Relaxed structures: Zn3InAlSe6

One point defect at a time was put into Zn3InAlSe6: Zn vacancy; Se vacancy (next to 1 Al, 1 In and 1 Zn). The perfect cell has 33 atoms. Its lattice was held, and the atoms relaxed.

Zn3InAlSe6 (R3), relaxed in r2SCAN+D3(BJ) (our DFT code):
{"group": "R3", "cell": {"a": 6.887, "c": 19.501}, "sites": [["Al", "3a", 0, 0, 0.8349], ["In", "3a", 0, 0, 0.4993], ["Se", "3a", 0, 0, 0.0545], ["Se", "3a", 0, 0, 0.3665], ["Se", "3a", 0, 0, 0.7093], ["Se", "9b", 0.0262, 0.3401, 0.8744], ["Zn", "9b", 0.0284, 0.3557, 0.6664]]}

Zn3InAlSe6 (R3), relaxed in LDA (CP2K):
{"group": "R3", "cell": {"a": 6.81, "c": 19.312}, "sites": [["Al", "3a", 0, 0, 0.835], ["In", "3a", 0, 0, 0.4999], ["Se", "3a", 0, 0, 0.0559], ["Se", "3a", 0, 0, 0.3665], ["Se", "3a", 0, 0, 0.7085], ["Se", "9b", 0.0339, 0.3473, 0.8742], ["Zn", "9b", 0.0284, 0.356, 0.6662]]}

A neutral Zn vacancy in Zn3InAlSe6 (R3), 33-atom cell, relaxed in HSE06 (our DFT code):
32
Lattice="-6.9798 0 0 3.4899 -6.0447 0 0 0 19.6645" pbc="T T T"
Se -3.436 -2.005 0.684
Se 0.05 -4.017 0.877
Se -3.423 -6.042 1.043
Al -0.061 -4.056 3.329
In -3.564 -2.035 3.27
Se -1.297 -5.956 4.139
Se 2.189 -4.165 4.139
Se -1.109 -2.041 4.113
Zn -1.247 -5.965 6.635
Zn 1.96 -4.06 6.602
Zn -1.27 -2.248 6.556
Se -0.224 -0.089 7.338
Se -3.672 -2.086 7.434
Se -0.195 -4.065 7.672
Al -3.886 -2.113 9.853
In -0.322 -0.072 9.962
Se -4.811 -0.045 10.579
Se 1.935 -4.007 10.713
Se -1.749 -2.188 11.022
Zn -0.822 -5.947 13.081
Zn -4.264 -3.968 13.153
Se -2.751 -1.897 13.184
Se 0.34 -3.887 13.776
Se -3.116 -5.978 13.978
In 0.189 -3.99 16.325
Al -3.268 -5.969 16.382
Se -1.046 -1.844 17.142
Se -4.342 -3.975 17.203
Se -4.513 -0.074 17.202
Zn -0.98 -1.865 19.624
Zn -1.266 -5.989 19.656
Zn -4.524 -4.189 19.662

A neutral Zn vacancy in Zn3InAlSe6 (R3), 33-atom cell, relaxed in PBEsol (our DFT code):
32
Lattice="-6.8739 0 0 3.437 -5.953 0 0 0 19.4544" pbc="T T T"
Se -3.394 -1.979 0.669
Se 0.042 -3.96 0.831
Se -6.818 -0.003 1.059
Al -0.065 -3.986 3.291
In -3.517 -1.995 3.257
Se -1.366 -5.847 4.102
Se 2.188 -4.167 4.103
Se -1.047 -1.925 4.057
Zn 1.941 -3.98 6.538
Zn -1.231 -2.187 6.468
Zn -1.222 -5.843 6.569
Se -3.594 -2.028 7.329
Se -0.205 -0.063 7.264
Se -0.185 -3.968 7.632
Al -3.793 -2.075 9.757
In -0.298 -0.094 9.894
Se -1.226 -5.918 10.464
Se 1.858 -3.94 10.607
Se -1.658 -2.231 10.946
Zn -0.8 -5.883 12.936
Zn -4.201 -3.908 13.007
Se -2.699 -1.893 13.106
Se 0.312 -3.808 13.61
Se -3.095 -5.947 13.775
Al -3.24 -5.899 16.187
In 0.165 -3.944 16.159
Se -4.251 -3.867 17.006
Se -1.132 -1.826 16.952
Se -4.431 -0.16 17.004
Zn -1.261 -5.91 19.426
Zn -4.461 -4.132 19.434
Zn -0.983 -1.838 19.403

A neutral Zn vacancy in Zn3InAlSe6 (R3), 33-atom cell, relaxed in r2SCAN (our DFT code):
32
Lattice="-6.9397 0 0 3.4698 -6.0099 0 0 0 19.6209" pbc="T T T"
Se -3.419 -1.994 0.676
Se 0.048 -3.995 0.861
Se -3.407 -6.008 1.033
Al -0.061 -4.029 3.317
In -3.545 -2.02 3.267
Se -1.314 -5.912 4.139
Se 2.185 -4.161 4.139
Se -1.085 -2.003 4.102
Zn -1.254 -2.218 6.529
Zn -1.236 -5.918 6.621
Zn 1.958 -4.028 6.589
Se -0.214 -0.077 7.319
Se -3.638 -2.061 7.41
Se -0.191 -4.023 7.654
Al -3.843 -2.098 9.832
In -0.312 -0.085 9.953
Se -4.755 -0.022 10.562
Se 1.915 -3.978 10.689
Se -1.714 -2.205 11.028
Zn -0.82 -5.928 13.052
Zn -4.251 -3.946 13.119
Se -2.75 -1.899 13.197
Se 0.328 -3.87 13.742
Se -3.108 -5.956 13.932
Al -3.259 -5.943 16.336
In 0.178 -3.974 16.292
Se -1.077 -1.835 17.105
Se -4.308 -3.939 17.162
Se -4.488 -0.107 17.162
Zn -1.261 -5.96 19.601
Zn -4.499 -4.163 19.606
Zn -0.982 -1.856 19.573

A neutral Zn vacancy in Zn3InAlSe6 (R3), 33-atom cell, relaxed in r2SCAN+D3(BJ) (our DFT code):
32
Lattice="-6.8873 0 0 3.4436 -5.9646 0 0 0 19.5011" pbc="T T T"
Se -3.398 -1.98 0.675
Se 0.045 -3.966 0.844
Se -3.386 -5.962 1.04
Al -0.062 -3.997 3.293
In -3.523 -2.003 3.257
Se -1.331 -5.86 4.115
Se 2.177 -4.151 4.114
Se -1.062 -1.962 4.067
Zn -1.239 -2.192 6.482
Zn -1.229 -5.862 6.586
Zn 1.943 -3.995 6.555
Se -0.21 -0.07 7.286
Se -3.604 -2.039 7.36
Se -0.19 -3.98 7.631
Al -3.799 -2.084 9.775
In -0.302 -0.096 9.912
Se -4.693 -0.003 10.494
Se 1.888 -3.947 10.622
Se -1.676 -2.214 10.975
Zn -0.806 -5.887 12.973
Zn -4.217 -3.914 13.042
Se -2.715 -1.892 13.14
Se 0.317 -3.825 13.655
Se -3.093 -5.937 13.827
Al -3.244 -5.907 16.223
In 0.168 -3.945 16.195
Se -4.265 -3.892 17.043
Se -1.106 -1.822 16.993
Se -4.451 -0.134 17.043
Zn -0.984 -1.841 19.449
Zn -1.257 -5.92 19.472
Zn -4.467 -4.132 19.477

A neutral Zn vacancy in Zn3InAlSe6 (R3), 33-atom cell, relaxed in LDA (CP2K):
32
Lattice="-6.8099 0 0 3.405 -5.8976 0 0 0 19.3119" pbc="T T T"
Se -3.365 -1.959 0.664
Se 0.04 -3.922 0.819
Se -3.352 -5.896 1.051
In -3.484 -1.977 3.238
Al -0.063 -3.949 3.265
Se -1.023 -1.893 4.024
Se -1.371 -5.789 4.07
Se 2.174 -4.147 4.07
Zn -1.218 -2.16 6.42
Zn -1.213 -5.791 6.522
Zn 1.93 -3.944 6.49
Se -0.199 -0.061 7.216
Se -3.556 -2.008 7.275
Se -0.181 -3.929 7.583
Al -3.744 -2.053 9.688
In -0.287 -0.102 9.834
Se -1.193 -5.848 10.391
Se 1.838 -3.898 10.53
Se -1.626 -2.226 10.873
Zn -0.791 -5.84 12.847
Zn -4.165 -3.866 12.914
Se -2.668 -1.881 13.042
Se 0.297 -3.765 13.503
Se -6.482 -0.009 13.666
In 0.154 -3.905 16.039
Al -3.219 -5.847 16.061
Se -1.149 -1.804 16.823
Se -4.207 -3.817 16.87
Se -4.393 -0.174 16.869
Zn -1.247 -5.857 19.276
Zn -4.424 -4.086 19.282
Zn -0.981 -1.822 19.26

A neutral Se vacancy (next to 1 Al, 1 In and 1 Zn) in Zn3InAlSe6 (R3), 33-atom cell, relaxed in HSE06 (our DFT code):
32
Lattice="-6.9798 0 0 3.4899 -6.0447 0 0 0 19.6645" pbc="T T T"
Zn -1.333 -5.99 0.014
Zn 2.347 -4.165 0.007
Zn -1.074 -1.877 0.016
Se -3.508 -2.002 0.668
Se -0.016 -4.008 0.852
Se 3.472 -6.022 1.012
Al 0.001 -4.036 3.329
In -3.491 -2.045 3.291
Se -1.249 -5.945 4.024
Se 2.25 -4.164 4.117
Se -1.039 -2.036 4.113
Zn -1.09 -5.939 6.49
Zn 2.164 -4.076 6.646
Zn -1.071 -2.207 6.629
Se -3.507 -2.032 7.345
Se -6.939 -0.056 7.264
Se -0.025 -4.115 7.646
Al -3.68 -1.979 9.786
In -6.188 -0.306 9.85
Se -4.369 -4.167 10.51
Se -1.415 -1.805 10.583
Zn -4.545 -3.924 12.894
Zn -1.446 -1.951 12.965
Se -0.037 -3.991 13.685
Zn -4.672 -0.097 13.661
Se 3.383 -6.042 13.99
Se -3.547 -2.1 14.115
In -0.033 -3.936 16.322
Al 3.417 -5.984 16.448
Se -4.579 -3.958 17.187
Se -1.289 -1.855 17.189
Se -4.763 -0.026 17.153

A neutral Se vacancy (next to 1 Al, 1 In and 1 Zn) in Zn3InAlSe6 (R3), 33-atom cell, relaxed in PBEsol (our DFT code):
32
Lattice="-6.8739 0 0 3.437 -5.953 0 0 0 19.4544" pbc="T T T"
Zn -1.32 -5.906 0.005
Se -3.456 -1.976 0.66
Se -0.017 -3.949 0.82
Se 3.413 -5.937 1.038
Al 0.004 -3.971 3.302
In -3.434 -2.01 3.282
Se -1.313 -5.846 3.983
Se 2.256 -4.172 4.087
Se -0.975 -1.932 4.086
Zn -1.075 -5.832 6.416
Zn 2.128 -4.008 6.577
Zn -1.051 -2.165 6.567
Se -6.833 -0.042 7.215
Se -3.455 -1.986 7.25
Se -0.026 -4.049 7.609
Al -3.627 -1.905 9.699
In -6.072 -0.241 9.799
Se -4.373 -4.102 10.385
Se -1.335 -1.863 10.446
Zn -4.481 -3.856 12.752
Zn -1.421 -1.921 12.812
Zn -4.605 -0.099 13.444
Se -0.034 -3.926 13.508
Se 3.32 -5.95 13.806
Se -3.487 -2.068 13.99
In -0.035 -3.899 16.146
Al 3.369 -5.907 16.272
Se -4.465 -3.842 16.996
Se -1.348 -1.84 16.997
Se -4.651 -0.115 16.974
Zn 2.315 -4.108 19.447
Zn -1.061 -1.849 19.451

A neutral Se vacancy (next to 1 Al, 1 In and 1 Zn) in Zn3InAlSe6 (R3), 33-atom cell, relaxed in r2SCAN (our DFT code):
32
Lattice="-6.9397 0 0 3.4698 -6.0099 0 0 0 19.6209" pbc="T T T"
Zn -1.328 -5.959 0.01
Zn 2.332 -4.14 0.002
Zn -1.073 -1.869 0.008
Se -3.491 -1.992 0.665
Se -0.019 -3.986 0.843
Se 3.447 -5.99 1.008
Al 0.001 -4.012 3.325
In -3.47 -2.033 3.293
Se -1.268 -5.906 4.026
Se 2.246 -4.164 4.12
Se -1.016 -2.003 4.117
Zn -1.089 -5.9 6.476
Zn 2.154 -4.056 6.632
Zn -1.061 -2.186 6.617
Se -3.485 -2.017 7.324
Se -6.899 -0.051 7.264
Se -0.025 -4.09 7.632
Al -3.644 -1.959 9.767
In -6.13 -0.274 9.858
Se -4.374 -4.134 10.492
Se -1.377 -1.828 10.558
Zn -4.523 -3.899 12.866
Zn -1.434 -1.936 12.93
Se -0.039 -3.968 13.635
Zn -4.651 -0.093 13.589
Se 3.36 -6.005 13.947
Se -3.528 -2.078 14.073
In -0.036 -3.926 16.281
Al 3.398 -5.957 16.41
Se -4.727 -0.058 17.125
Se -4.54 -3.924 17.152
Se -1.305 -1.849 17.153

A neutral Se vacancy (next to 1 Al, 1 In and 1 Zn) in Zn3InAlSe6 (R3), 33-atom cell, relaxed in r2SCAN+D3(BJ) (our DFT code):
32
Lattice="-6.8873 0 0 3.4436 -5.9646 0 0 0 19.5011" pbc="T T T"
Zn -1.322 -5.918 0.008
Zn -1.068 -1.857 0
Se -3.466 -1.98 0.667
Se -0.02 -3.958 0.834
Se 3.417 -5.949 1.02
Al 0.002 -3.98 3.305
In -3.442 -2.018 3.286
Se -1.285 -5.857 3.996
Se 2.239 -4.156 4.101
Se -0.991 -1.967 4.098
Zn -1.082 -5.847 6.432
Zn 2.135 -4.026 6.602
Zn -1.051 -2.169 6.587
Se -6.844 -0.047 7.241
Se -3.461 -1.995 7.277
Se -0.028 -4.061 7.618
Al -3.611 -1.916 9.713
In -6.063 -0.234 9.823
Se -4.356 -4.092 10.419
Se -1.341 -1.828 10.481
Zn -4.496 -3.869 12.786
Zn -1.424 -1.925 12.844
Se -0.041 -3.941 13.537
Zn -4.62 -0.1 13.454
Se 3.329 -5.963 13.852
Se -3.502 -2.064 13.999
In -0.038 -3.909 16.176
Al 3.374 -5.92 16.306
Se -4.492 -3.881 17.038
Se -1.32 -1.842 17.039
Se -4.681 -0.089 17.019
Zn 2.316 -4.112 19.497

A neutral Se vacancy (next to 1 Al, 1 In and 1 Zn) in Zn3InAlSe6 (R3), 33-atom cell, relaxed in LDA (CP2K):
32
Lattice="-6.8099 0 0 3.405 -5.8976 0 0 0 19.3119" pbc="T T T"
Zn -1.307 -5.853 0.006
Se -3.424 -1.962 0.659
Se -0.016 -3.914 0.816
Se 3.376 -5.886 1.036
Al 0.007 -3.933 3.284
In -3.399 -1.991 3.265
Se -1.316 -5.787 3.955
Se 2.243 -4.15 4.065
Se -0.951 -1.901 4.066
Zn -1.06 -5.777 6.37
Zn 2.118 -3.972 6.537
Zn -1.038 -2.14 6.53
Se -3.419 -1.964 7.205
Se -6.759 -0.04 7.185
Se -0.02 -4.012 7.57
Al -3.583 -1.869 9.639
In -6.012 -0.211 9.761
Se -4.352 -4.049 10.309
Se -1.298 -1.871 10.367
Zn -4.453 -3.817 12.668
Zn -1.404 -1.899 12.723
Zn -4.58 -0.094 13.246
Se -0.043 -3.887 13.396
Se 3.282 -5.889 13.699
Se -3.469 -2.027 13.88
In -0.039 -3.884 16.021
Al 3.341 -5.863 16.151
Se -4.414 -3.804 16.861
Se -1.351 -1.831 16.862
Se -4.604 -0.144 16.855
Zn 2.293 -4.069 19.297
Zn -1.054 -1.839 19.3
